Relaxed structures from a DFT study of Li in place of Zn at the 180° domain wall on (21-30) in wurtzite ZnO

They can include metastable forms and reference structures, such as a clean host or a free molecule. Learned potentials proposed many of the starting structures, and made any amorphous part.

The defect with the wall at one place (LiO108Zn107, charge -1), relaxed in r2SCAN+rVV10:
216
Lattice="10.3901 0 0 0 8.5351 0 -0.0003 3.0373 28.6637" pbc="T T T"
O 2.882 0.242 0.392
O 8.075 0.243 0.386
Zn 4.912 0.261 0.39
Zn 10.105 0.261 0.389
Zn 7.508 2.051 0.748
Zn 2.311 2.05 0.751
O 0.281 2.072 0.757
O 5.477 2.072 0.755
O 2.876 5.737 1.462
Zn 4.904 5.746 1.47
O 8.069 5.736 1.458
Zn 10.097 5.747 1.469
O 0.298 7.572 1.799
Zn 2.273 7.559 1.777
O 5.495 7.571 1.8
Zn 7.47 7.559 1.774
O 2.892 2.685 2.506
Zn 4.865 2.69 2.493
O 8.086 2.685 2.504
Zn 10.059 2.691 2.494
Zn 2.267 4.514 2.842
Zn 7.463 4.515 2.841
O 0.294 4.516 2.861
O 5.489 4.515 2.861
O 2.885 8.174 3.554
Zn 4.857 8.182 3.556
O 8.08 8.173 3.552
Zn 10.051 8.182 3.556
O 0.287 1.474 3.915
Zn 2.26 1.464 3.909
O 5.483 1.473 3.914
Zn 7.455 1.465 3.909
O 2.884 5.122 4.612
Zn 4.855 5.127 4.618
O 8.079 5.122 4.612
Zn 10.05 5.128 4.618
O 0.286 6.958 4.962
Zn 2.26 6.953 4.957
O 5.482 6.957 4.962
Zn 7.455 6.953 4.958
O 2.884 2.073 5.672
Zn 4.858 2.078 5.677
O 8.079 2.073 5.672
Zn 10.052 2.079 5.677
O 0.286 3.909 6.022
Zn 2.257 3.903 6.016
O 5.482 3.909 6.022
Zn 7.452 3.904 6.017
O 2.885 7.557 6.719
Zn 4.857 7.566 6.725
O 8.08 7.558 6.72
Zn 10.052 7.567 6.725
Zn 2.259 0.849 7.078
Zn 7.454 0.849 7.079
O 0.288 0.857 7.081
O 5.483 0.857 7.081
O 2.891 4.515 7.772
Zn 4.864 4.516 7.793
O 8.086 4.515 7.773
Zn 10.059 4.517 7.792
O 0.293 6.346 8.13
Zn 2.266 6.34 8.14
O 5.489 6.345 8.129
Zn 7.462 6.341 8.143
O 2.896 1.459 8.833
O 8.09 1.459 8.836
Zn 4.871 1.472 8.859
Zn 10.066 1.472 8.858
O 0.276 3.295 9.174
Zn 2.303 3.284 9.163
O 5.473 3.294 9.174
Zn 7.501 3.286 9.167
O 2.88 6.959 9.876
Zn 4.91 6.98 9.885
O 8.072 6.958 9.882
Zn 10.102 6.979 9.886
O 0.281 8.788 10.244
Zn 2.311 8.769 10.242
O 5.478 8.788 10.245
Zn 7.509 8.771 10.247
Zn 0.321 3.912 11.049
O 2.349 3.896 11.019
Zn 5.517 3.912 11.048
O 7.545 3.896 11.025
Zn 2.917 5.705 11.4
O 4.946 5.724 11.385
Zn 8.114 5.705 11.409
O 10.141 5.725 11.386
Zn 0.323 9.398 12.125
O 2.349 9.39 12.091
Zn 5.518 9.396 12.125
O 7.542 9.39 12.099
Zn 2.945 2.678 12.433
O 4.92 2.685 12.429
Zn 8.142 2.679 12.44
O 10.116 2.687 12.431
O 2.321 6.34 13.129
Zn 5.544 6.34 13.148
O 7.516 6.34 13.14
Zn 0.348 6.341 13.153
Zn 2.942 8.166 13.499
O 4.915 8.164 13.492
Zn 8.139 8.168 13.508
O 10.11 8.167 13.49
Zn 0.34 3.299 14.222
O 2.313 3.291 14.181
Zn 5.541 3.295 14.212
O 7.511 3.292 14.191
O 4.907 5.12 14.539
O 10.105 5.126 14.542
Zn 2.933 5.118 14.562
Zn 8.137 5.119 14.576
O 2.309 8.776 15.242
Zn 0.337 8.776 15.277
Zn 5.532 8.775 15.274
O 7.501 8.777 15.253
Zn 2.924 2.073 15.611
O 4.899 2.069 15.592
Zn 8.128 2.075 15.624
O 10.098 2.067 15.596
O 2.295 5.731 16.291
Zn 5.514 5.72 16.326
O 7.482 5.725 16.311
Zn 0.315 5.708 16.36
O 10.085 7.554 16.647
Zn 2.913 7.554 16.672
O 4.889 7.554 16.655
Zn 8.117 7.551 16.678
Zn 0.308 2.705 17.394
O 2.29 2.672 17.351
Zn 5.508 2.684 17.374
O 7.477 2.679 17.365
Zn 2.865 4.518 17.749
O 4.859 4.501 17.703
Zn 8.149 4.511 17.745
O 10.078 4.499 17.711
Zn 0.304 8.121 18.448
O 2.286 8.17 18.413
Zn 5.502 8.158 18.434
O 7.47 8.159 18.423
Zn 2.899 9.995 18.773
O 4.878 9.992 18.767
Zn 8.111 9.986 18.773
O 10.078 9.972 18.758
Li 0.311 5.108 19.47
O 2.27 5.118 19.472
Zn 5.47 5.114 19.473
O 7.433 5.115 19.473
Zn 2.861 6.913 19.819
O 4.856 6.947 19.828
Zn 8.146 6.917 19.819
O 10.076 6.925 19.823
Zn 0.299 10.628 20.514
O 2.283 10.595 20.535
Zn 5.504 10.609 20.527
O 7.473 10.606 20.529
Zn 2.862 3.916 20.848
Zn 8.15 3.908 20.849
O 4.857 3.888 20.886
O 10.079 3.885 20.874
Zn 0.308 7.527 21.539
O 2.289 7.558 21.599
Zn 5.509 7.551 21.569
O 7.477 7.554 21.583
Zn 2.911 9.382 21.926
O 4.888 9.381 21.943
Zn 8.123 9.38 21.912
O 10.09 9.37 21.938
Zn 0.315 4.503 22.578
Zn 5.515 4.502 22.616
O 7.483 4.508 22.632
O 2.294 4.506 22.653
Zn 2.918 6.332 22.978
O 4.894 6.332 22.997
Zn 8.123 6.332 22.969
O 10.09 6.332 23.003
Zn 0.328 9.995 23.673
O 2.305 9.993 23.709
Zn 5.531 9.992 23.684
O 7.503 9.993 23.696
Zn 2.932 3.288 24.026
Zn 8.137 3.291 24.011
O 10.104 3.291 24.048
O 4.905 3.286 24.051
Zn 0.343 6.947 24.731
Zn 5.538 6.945 24.733
O 2.315 6.943 24.763
O 7.508 6.944 24.753
Zn 2.944 8.769 25.089
O 4.916 8.772 25.112
Zn 8.143 8.77 25.08
O 10.112 8.775 25.112
Zn 0.346 3.9 25.788
O 2.32 3.9 25.81
Zn 5.543 3.897 25.794
O 7.515 3.899 25.798
Zn 8.144 5.724 26.146
Zn 2.947 5.723 26.154
O 4.92 5.725 26.164
O 10.115 5.727 26.166
Zn 0.349 9.39 26.861
O 2.324 9.381 26.871
Zn 5.546 9.389 26.863
O 7.52 9.381 26.864
Zn 2.921 11.205 27.176
O 4.947 11.211 27.203
Zn 8.119 11.207 27.168
O 10.143 11.214 27.202
O 2.349 6.343 27.915
O 7.544 6.343 27.909
Zn 0.321 6.362 27.895
Zn 5.516 6.362 27.894
Zn 8.115 8.155 28.247
Zn 2.919 8.155 28.253
O 4.948 8.171 28.276
O 10.143 8.172 28.275

The defect with the wall at one place (LiO108Zn107, charge -1), relaxed in r2SCAN+rVV10:
216
Lattice="10.3901 0 0 0 8.5351 0 -0.0003 3.0373 28.6637" pbc="T T T"
O 2.841 0.244 0.392
O 8.036 0.243 0.386
Zn 4.869 0.258 0.414
Zn 10.064 0.259 0.415
O 0.245 2.071 0.752
Zn 2.272 2.053 0.776
O 5.439 2.07 0.751
Zn 7.468 2.053 0.767
O 2.844 5.738 1.466
Zn 4.868 5.743 1.492
O 8.037 5.737 1.458
Zn 10.063 5.745 1.491
O 0.27 7.569 1.797
Zn 2.244 7.562 1.807
O 5.466 7.567 1.796
Zn 7.441 7.561 1.8
O 2.87 2.687 2.507
Zn 4.842 2.686 2.515
O 8.066 2.687 2.495
Zn 10.039 2.688 2.519
O 0.276 4.514 2.857
Zn 2.248 4.516 2.874
O 5.471 4.511 2.858
Zn 7.444 4.514 2.866
O 8.073 8.174 3.548
O 2.876 8.175 3.558
Zn 4.846 8.177 3.579
Zn 10.046 8.181 3.587
O 0.281 1.473 3.909
Zn 2.249 1.467 3.943
O 5.48 1.467 3.905
Zn 7.453 1.465 3.929
O 2.886 5.124 4.62
Zn 4.856 5.122 4.64
O 8.078 5.123 4.609
Zn 10.05 5.123 4.644
O 0.289 6.949 4.962
Zn 2.259 6.957 4.99
O 5.487 6.951 4.959
Zn 7.463 6.956 4.978
O 2.905 2.073 5.678
Zn 4.873 2.067 5.693
O 8.092 2.079 5.658
Zn 10.072 2.054 5.726
O 0.302 3.901 6.014
Zn 2.27 3.898 6.045
O 5.498 3.901 6.022
Zn 7.474 3.901 6.039
O 2.91 7.562 6.731
Zn 4.879 7.568 6.74
O 8.098 7.556 6.718
Zn 10.079 7.587 6.76
O 0.309 0.846 7.078
O 5.528 0.849 7.07
Zn 2.238 0.858 7.112
Zn 7.523 0.866 7.116
O 2.917 4.507 7.79
Zn 4.885 4.506 7.8
O 8.101 4.518 7.78
Zn 10.083 4.47 7.814
O 0.309 6.32 8.125
Zn 2.276 6.334 8.139
O 5.509 6.339 8.134
Zn 7.487 6.343 8.139
O 2.953 1.463 8.839
Zn 4.916 1.462 8.839
O 8.118 1.466 8.84
Li 10.078 1.455 8.837
O 0.312 3.274 9.189
Zn 2.241 3.265 9.185
O 5.531 3.295 9.195
Zn 7.526 3.26 9.186
O 8.104 6.944 9.901
O 2.914 6.954 9.895
Zn 4.883 6.957 9.893
Zn 10.087 6.976 9.881
O 0.309 8.769 10.24
Zn 2.237 8.791 10.216
Zn 7.524 8.8 10.216
O 5.529 8.771 10.252
O 2.909 3.902 10.949
Zn 4.878 3.899 10.934
Zn 10.079 3.876 10.905
O 8.097 3.907 10.966
O 0.296 5.719 11.304
Zn 2.263 5.728 11.279
O 5.498 5.729 11.31
Zn 7.475 5.731 11.293
Zn 10.072 9.387 11.944
O 2.903 9.392 11.999
Zn 4.871 9.386 11.982
O 8.092 9.391 12.02
Zn 2.263 2.681 12.335
Zn 7.467 2.681 12.345
O 0.295 2.681 12.369
O 5.492 2.68 12.364
Zn 10.057 6.343 13.039
O 2.883 6.341 13.063
Zn 4.855 6.341 13.051
O 8.081 6.342 13.076
O 0.281 8.174 13.414
Zn 2.249 8.175 13.378
O 5.48 8.169 13.418
Zn 7.453 8.172 13.393
O 2.877 3.292 14.12
Zn 4.848 3.293 14.1
O 8.07 3.292 14.13
Zn 10.043 3.294 14.097
Zn 2.243 5.119 14.448
O 0.273 5.123 14.478
O 5.469 5.12 14.479
Zn 7.441 5.118 14.456
O 2.87 8.783 15.165
Zn 4.842 8.78 15.16
O 8.066 8.783 15.177
Zn 10.039 8.782 15.154
O 0.27 2.075 15.532
Zn 2.241 2.072 15.514
O 5.465 2.073 15.531
Zn 7.438 2.071 15.521
O 2.865 5.73 16.231
Zn 4.839 5.736 16.23
O 8.06 5.729 16.239
Zn 10.035 5.738 16.227
Zn 2.266 7.555 16.535
Zn 7.463 7.554 16.544
O 0.242 7.561 16.568
O 5.437 7.559 16.57
O 2.84 2.691 17.277
Zn 4.868 2.709 17.261
O 8.035 2.691 17.283
Zn 10.064 2.709 17.262
O 0.241 4.519 17.642
Zn 2.269 4.504 17.615
O 5.436 4.519 17.642
Zn 7.465 4.503 17.62
Zn 0.278 8.18 18.419
O 2.309 8.162 18.417
Zn 5.471 8.18 18.421
O 7.501 8.163 18.423
Zn 2.876 9.972 18.779
O 4.906 9.992 18.786
Zn 8.072 9.97 18.782
O 10.102 9.991 18.787
Zn 0.286 5.13 19.499
O 2.314 5.121 19.489
Zn 5.479 5.13 19.5
O 7.507 5.121 19.493
Zn 2.913 6.944 19.806
Zn 8.11 6.943 19.808
O 4.888 6.955 19.83
O 10.085 6.956 19.829
Zn 0.324 10.61 20.525
O 2.297 10.605 20.535
Zn 5.519 10.61 20.524
O 7.491 10.605 20.537
Zn 2.921 3.899 20.873
O 4.894 3.9 20.892
Zn 8.116 3.898 20.874
O 10.09 3.901 20.892
Zn 0.332 7.566 21.586
O 2.303 7.558 21.583
Zn 5.527 7.566 21.587
O 7.498 7.558 21.585
Zn 2.928 9.384 21.94
O 4.9 9.392 21.945
Zn 8.124 9.384 21.94
O 10.096 9.392 21.946
Zn 0.333 4.512 22.649
O 2.304 4.506 22.643
Zn 5.528 4.511 22.649
O 7.499 4.506 22.643
Zn 2.928 6.337 22.988
O 4.902 6.341 22.993
Zn 8.123 6.337 22.988
O 10.097 6.342 22.993
Zn 0.331 9.998 23.708
O 2.305 9.993 23.703
Zn 5.526 9.997 23.707
O 7.499 9.993 23.702
Zn 2.931 3.288 24.048
Zn 8.126 3.287 24.047
O 4.902 3.293 24.052
O 10.097 3.293 24.052
O 7.498 6.942 24.749
O 2.304 6.942 24.751
Zn 0.332 6.951 24.756
Zn 5.526 6.95 24.756
Zn 2.93 8.768 25.11
O 4.901 8.776 25.111
Zn 8.125 8.768 25.108
O 10.096 8.776 25.111
Zn 0.325 3.901 25.823
O 2.298 3.899 25.805
Zn 5.519 3.9 25.823
O 7.492 3.899 25.803
Zn 2.922 5.725 26.173
O 4.894 5.729 26.159
Zn 8.118 5.724 26.17
O 10.091 5.73 26.16
Zn 0.318 9.391 26.888
O 2.293 9.379 26.866
Zn 5.513 9.391 26.889
O 7.488 9.379 26.864
Zn 2.883 11.205 27.198
O 4.911 11.213 27.204
Zn 8.08 11.204 27.194
O 10.108 11.213 27.204
O 2.312 6.343 27.912
O 7.504 6.344 27.906
Zn 0.281 6.363 27.916
Zn 5.474 6.363 27.915
Zn 2.875 8.155 28.278
O 4.906 8.171 28.275
Zn 8.073 8.154 28.272
O 10.102 8.171 28.274

The defect with the wall at one place (LiO108Zn107, charge -1), relaxed in r2SCAN+rVV10:
216
Lattice="10.3901 0 0 0 8.5351 0 -0.0003 3.0373 28.6637" pbc="T T T"
O 2.863 0.241 0.385
O 8.057 0.241 0.385
Zn 4.892 0.263 0.401
Zn 10.086 0.263 0.401
Zn 2.293 2.049 0.758
Zn 7.489 2.049 0.758
O 0.263 2.075 0.754
O 5.459 2.074 0.753
O 2.856 5.736 1.456
Zn 4.883 5.747 1.48
O 8.051 5.735 1.457
Zn 10.077 5.748 1.479
O 0.281 7.573 1.797
Zn 2.255 7.558 1.784
O 5.476 7.572 1.797
Zn 7.451 7.559 1.785
O 2.875 2.685 2.501
Zn 4.848 2.691 2.503
O 8.07 2.685 2.503
Zn 10.043 2.692 2.503
O 0.277 4.517 2.858
Zn 2.25 4.514 2.85
O 5.473 4.516 2.858
Zn 7.446 4.514 2.852
O 2.87 8.174 3.548
O 8.065 8.174 3.55
Zn 4.841 8.182 3.566
Zn 10.036 8.183 3.566
O 0.273 1.474 3.912
Zn 2.245 1.464 3.918
O 5.469 1.473 3.911
Zn 7.441 1.465 3.92
O 2.871 5.122 4.607
Zn 4.842 5.127 4.627
O 8.065 5.122 4.611
Zn 10.037 5.128 4.628
O 0.274 6.958 4.959
Zn 2.247 6.953 4.964
O 5.469 6.957 4.959
Zn 7.442 6.954 4.968
O 2.873 2.073 5.668
Zn 4.847 2.077 5.686
O 8.068 2.074 5.671
Zn 10.041 2.079 5.688
O 0.275 3.909 6.018
Zn 2.246 3.903 6.024
O 5.472 3.907 6.018
Zn 7.443 3.904 6.03
O 2.876 7.558 6.714
Zn 4.847 7.565 6.734
O 8.07 7.559 6.718
Zn 10.042 7.568 6.734
Zn 2.247 0.849 7.086
O 0.277 0.857 7.079
O 5.475 0.855 7.077
Zn 7.446 0.851 7.093
O 2.884 4.515 7.767
Zn 4.856 4.514 7.8
O 8.077 4.514 7.777
Zn 10.051 4.514 7.804
O 0.285 6.345 8.123
Zn 2.256 6.339 8.145
O 5.483 6.343 8.125
Zn 7.455 6.342 8.153
O 2.889 1.46 8.829
O 8.084 1.46 8.84
Zn 4.862 1.47 8.865
Zn 10.061 1.472 8.874
O 0.272 3.293 9.17
Zn 2.293 3.285 9.17
O 5.466 3.29 9.17
Zn 7.496 3.287 9.186
O 2.874 6.961 9.871
Zn 4.902 6.975 9.889
O 8.063 6.962 9.884
Zn 10.1 6.974 9.893
O 0.278 8.779 10.242
Zn 2.3 8.771 10.248
O 5.471 8.782 10.241
Zn 7.503 8.774 10.262
O 2.343 3.9 11.013
O 7.515 3.893 11.036
Zn 0.308 3.883 11.082
Zn 5.493 3.901 11.056
Zn 2.896 5.706 11.402
O 4.927 5.719 11.383
Zn 8.107 5.696 11.41
O 10.129 5.712 11.372
Zn 0.308 9.415 12.139
O 2.341 9.385 12.091
Zn 5.492 9.399 12.124
O 7.511 9.393 12.11
O 4.877 2.677 12.424
O 10.098 2.67 12.423
Zn 2.884 2.69 12.463
Zn 8.166 2.679 12.454
O 2.304 6.343 13.13
Zn 5.525 6.331 13.144
O 7.493 6.332 13.139
Zn 0.323 6.293 13.159
O 10.098 8.14 13.48
Zn 2.918 8.164 13.494
O 4.896 8.158 13.494
Zn 8.131 8.158 13.49
Li 0.329 3.282 14.19
O 2.287 3.291 14.19
Zn 5.493 3.29 14.197
O 7.454 3.288 14.191
Zn 2.88 5.083 14.539
O 4.873 5.122 14.544
Zn 8.165 5.088 14.539
O 10.093 5.099 14.539
Zn 0.315 8.799 15.24
O 7.489 8.776 15.25
O 2.297 8.767 15.255
Zn 5.522 8.781 15.252
Zn 2.874 2.089 15.566
O 4.87 2.061 15.603
Zn 8.161 2.08 15.569
O 10.091 2.058 15.592
Zn 0.32 5.698 16.257
O 2.3 5.731 16.316
Zn 5.519 5.723 16.287
O 7.487 5.725 16.3
Zn 2.921 7.555 16.647
Zn 8.133 7.55 16.634
O 10.1 7.541 16.656
O 4.897 7.553 16.663
Zn 0.32 2.675 17.299
Zn 5.521 2.673 17.338
O 2.3 2.678 17.372
O 7.489 2.678 17.353
Zn 2.923 4.504 17.696
O 4.899 4.504 17.715
Zn 8.127 4.504 17.688
O 10.095 4.504 17.721
Zn 0.333 8.167 18.391
O 2.308 8.166 18.427
Zn 5.535 8.165 18.403
O 7.506 8.165 18.415
Zn 8.137 9.999 18.739
Zn 2.931 9.996 18.753
O 4.907 9.992 18.773
O 10.106 9.997 18.77
Zn 0.342 5.118 19.451
O 2.315 5.119 19.48
Zn 5.536 5.116 19.454
O 7.508 5.118 19.471
Zn 2.94 6.947 19.812
O 4.914 6.945 19.83
Zn 8.139 6.947 19.805
O 10.11 6.948 19.829
Zn 0.346 10.606 20.508
O 2.32 10.603 20.537
Zn 5.543 10.604 20.514
O 7.515 10.603 20.525
Zn 2.946 3.897 20.866
O 4.919 3.898 20.883
Zn 8.142 3.897 20.859
O 10.114 3.901 20.884
Zn 0.351 7.56 21.571
O 2.324 7.556 21.591
Zn 5.547 7.557 21.573
O 7.519 7.556 21.584
Zn 2.95 9.385 21.928
O 4.923 9.386 21.943
Zn 8.146 9.386 21.92
O 10.118 9.389 21.942
Zn 0.354 4.511 22.628
O 2.327 4.508 22.642
Zn 5.55 4.509 22.628
O 7.522 4.507 22.636
Zn 2.953 6.336 22.984
O 4.926 6.338 22.996
Zn 8.148 6.336 22.979
O 10.12 6.34 22.996
Zn 0.354 9.997 23.692
O 2.328 9.992 23.703
Zn 5.551 9.996 23.693
O 7.524 9.992 23.697
Zn 2.956 3.287 24.034
O 4.927 3.292 24.049
Zn 8.151 3.288 24.03
O 10.122 3.293 24.05
Zn 0.357 6.951 24.745
Zn 5.553 6.95 24.745
O 2.329 6.942 24.755
O 7.524 6.942 24.751
Zn 2.956 8.769 25.096
O 4.928 8.776 25.111
Zn 8.152 8.769 25.093
O 10.122 8.777 25.111
Zn 0.351 3.901 25.808
O 2.324 3.899 25.801
Zn 5.547 3.901 25.807
O 7.52 3.899 25.799
Zn 2.95 5.723 26.162
O 4.923 5.729 26.161
Zn 8.145 5.724 26.16
O 10.117 5.73 26.161
Zn 0.346 9.393 26.876
O 2.321 9.379 26.864
Zn 5.542 9.392 26.876
O 7.517 9.379 26.861
Zn 2.915 11.203 27.181
O 4.941 11.215 27.203
Zn 8.109 11.204 27.18
O 10.136 11.216 27.203
O 2.338 6.34 27.91
O 7.534 6.34 27.909
Zn 0.309 6.366 27.905
Zn 5.505 6.366 27.905
Zn 2.906 8.153 28.259
O 4.935 8.175 28.275
Zn 8.1 8.153 28.259
O 10.13 8.175 28.275

The defect with the wall at one place (LiO108Zn107, charge -1), relaxed in r2SCAN+rVV10:
216
Lattice="10.3901 0 0 0 8.5351 0 -0.0003 3.0373 28.6637" pbc="T T T"
O 2.86 0.24 0.386
O 8.054 0.24 0.385
Zn 4.89 0.262 0.402
Zn 10.084 0.263 0.402
Zn 2.29 2.049 0.755
Zn 7.486 2.049 0.756
O 0.26 2.076 0.752
O 5.456 2.075 0.751
O 2.852 5.735 1.457
Zn 4.879 5.747 1.482
O 8.047 5.734 1.458
Zn 10.074 5.748 1.481
O 0.277 7.572 1.799
Zn 2.252 7.558 1.784
O 5.472 7.572 1.799
Zn 7.447 7.558 1.786
O 2.871 2.686 2.498
Zn 4.843 2.692 2.5
O 8.066 2.686 2.5
Zn 10.038 2.693 2.5
O 0.273 4.517 2.862
Zn 2.246 4.514 2.853
O 5.468 4.516 2.862
Zn 7.442 4.515 2.855
O 2.865 8.173 3.55
Zn 4.837 8.18 3.568
O 8.06 8.172 3.551
Zn 10.031 8.182 3.568
O 0.268 1.474 3.907
Zn 2.239 1.464 3.913
O 5.463 1.473 3.907
Zn 7.435 1.465 3.915
O 2.865 5.123 4.611
Zn 4.837 5.127 4.631
O 8.059 5.123 4.614
Zn 10.031 5.129 4.631
O 0.268 6.959 4.962
Zn 2.241 6.953 4.967
O 5.463 6.957 4.963
Zn 7.437 6.954 4.972
O 2.866 2.076 5.661
Zn 4.839 2.078 5.679
O 8.061 2.076 5.665
Zn 10.033 2.08 5.68
O 0.268 3.908 6.022
Zn 2.24 3.904 6.03
O 5.465 3.906 6.022
Zn 7.437 3.905 6.036
O 2.868 7.56 6.719
Zn 4.842 7.563 6.742
O 8.062 7.561 6.725
Zn 10.037 7.566 6.741
O 0.271 0.861 7.072
Zn 2.241 0.854 7.079
O 5.468 0.858 7.072
Zn 7.439 0.856 7.087
O 2.874 4.511 7.774
Zn 4.845 4.515 7.799
O 8.063 4.511 7.782
Zn 10.035 4.518 7.801
O 0.273 6.345 8.129
Zn 2.243 6.337 8.14
O 5.472 6.343 8.132
Zn 7.442 6.339 8.15
O 2.881 1.467 8.821
O 8.074 1.467 8.83
Zn 4.853 1.466 8.856
Zn 10.049 1.468 8.862
O 0.281 3.296 9.182
Zn 2.249 3.29 9.203
O 5.479 3.292 9.187
Zn 7.455 3.294 9.226
O 2.889 6.949 9.881
Zn 4.862 6.957 9.922
O 8.075 6.95 9.898
Zn 10.052 6.956 9.924
O 0.269 8.774 10.225
Zn 2.29 8.772 10.225
O 5.465 8.777 10.227
Zn 7.495 8.78 10.242
O 2.861 3.914 10.928
O 8.062 3.911 10.949
Zn 4.886 3.918 10.953
Zn 10.114 3.902 10.98
O 0.275 5.731 11.284
Zn 2.296 5.726 11.297
O 5.461 5.73 11.297
Zn 7.496 5.714 11.312
Zn 0.308 9.416 12.118
O 2.343 9.381 12.07
Zn 5.494 9.405 12.106
O 7.516 9.388 12.094
O 4.895 2.665 12.442
O 10.138 2.664 12.447
Zn 8.163 2.65 12.496
Zn 2.838 2.679 12.48
O 2.338 6.345 13.145
Zn 0.301 6.296 13.186
Zn 5.49 6.337 13.179
O 7.509 6.336 13.163
O 10.104 8.142 13.469
Zn 2.922 8.166 13.479
O 4.9 8.165 13.486
Zn 8.135 8.153 13.48
Li 0.337 3.282 14.188
O 2.287 3.291 14.198
Zn 5.498 3.286 14.19
O 7.46 3.287 14.198
Zn 2.883 5.084 14.535
Zn 8.167 5.09 14.534
O 10.097 5.093 14.544
O 4.876 5.115 14.553
Zn 0.322 8.802 15.23
O 2.303 8.77 15.246
Zn 5.529 8.786 15.246
O 7.495 8.779 15.243
Zn 2.884 2.087 15.571
O 4.877 2.062 15.607
Zn 8.169 2.077 15.58
O 10.097 2.057 15.595
Zn 0.326 5.697 16.262
O 2.305 5.729 16.317
Zn 5.527 5.722 16.294
O 7.494 5.724 16.303
O 10.105 7.542 16.648
Zn 2.925 7.556 16.637
Zn 8.137 7.551 16.627
O 4.902 7.554 16.656
Zn 0.326 2.673 17.301
Zn 5.526 2.674 17.34
O 2.306 2.678 17.374
O 7.494 2.679 17.358
Zn 2.928 4.504 17.698
O 4.904 4.504 17.718
Zn 8.133 4.505 17.691
O 10.101 4.503 17.722
Zn 0.337 8.166 18.384
O 2.313 8.165 18.42
Zn 5.539 8.165 18.398
O 7.511 8.165 18.41
Zn 8.141 9.996 18.741
Zn 2.936 9.994 18.753
O 4.911 9.99 18.774
O 10.111 9.995 18.77
Zn 0.346 5.118 19.452
O 2.319 5.119 19.481
Zn 5.541 5.116 19.457
O 7.512 5.118 19.473
Zn 2.943 6.948 19.808
O 4.918 6.946 19.826
Zn 8.143 6.947 19.802
O 10.114 6.949 19.824
Zn 0.349 10.605 20.508
O 2.323 10.602 20.537
Zn 5.546 10.602 20.514
O 7.519 10.602 20.526
Zn 2.948 3.896 20.866
O 4.922 3.897 20.883
Zn 8.146 3.897 20.86
O 10.117 3.9 20.884
Zn 0.353 7.56 21.568
O 2.326 7.556 21.588
Zn 5.549 7.557 21.57
O 7.522 7.556 21.582
Zn 2.952 9.384 21.928
O 4.926 9.386 21.943
Zn 8.148 9.385 21.921
O 10.121 9.389 21.942
Zn 0.356 4.51 22.628
O 2.329 4.507 22.642
Zn 5.551 4.508 22.629
O 7.524 4.507 22.637
Zn 2.954 6.336 22.981
O 4.927 6.338 22.994
Zn 8.149 6.336 22.977
O 10.122 6.34 22.993
Zn 0.355 9.996 23.692
O 2.329 9.992 23.703
Zn 5.552 9.995 23.694
O 7.525 9.992 23.697
Zn 2.956 3.287 24.034
O 4.928 3.291 24.049
Zn 8.152 3.287 24.03
O 10.122 3.293 24.049
O 7.525 6.942 24.749
Zn 0.357 6.951 24.743
Zn 5.553 6.95 24.744
O 2.329 6.942 24.752
Zn 2.956 8.768 25.097
O 4.928 8.776 25.112
Zn 8.152 8.769 25.093
O 10.123 8.777 25.111
Zn 0.351 3.901 25.808
O 2.324 3.899 25.801
Zn 5.546 3.901 25.808
O 7.519 3.898 25.799
Zn 2.949 5.723 26.16
O 4.922 5.729 26.159
Zn 8.144 5.724 26.158
O 10.117 5.73 26.159
Zn 0.345 9.393 26.877
O 2.32 9.378 26.864
Zn 5.541 9.392 26.877
O 7.516 9.378 26.862
Zn 2.913 11.203 27.181
O 4.94 11.215 27.204
Zn 8.108 11.203 27.18
O 10.135 11.216 27.204
O 2.336 6.341 27.908
O 7.532 6.34 27.907
Zn 0.307 6.367 27.903
Zn 5.502 6.367 27.903
Zn 2.903 8.152 28.26
O 4.933 8.175 28.276
Zn 8.098 8.152 28.26
O 10.127 8.175 28.276
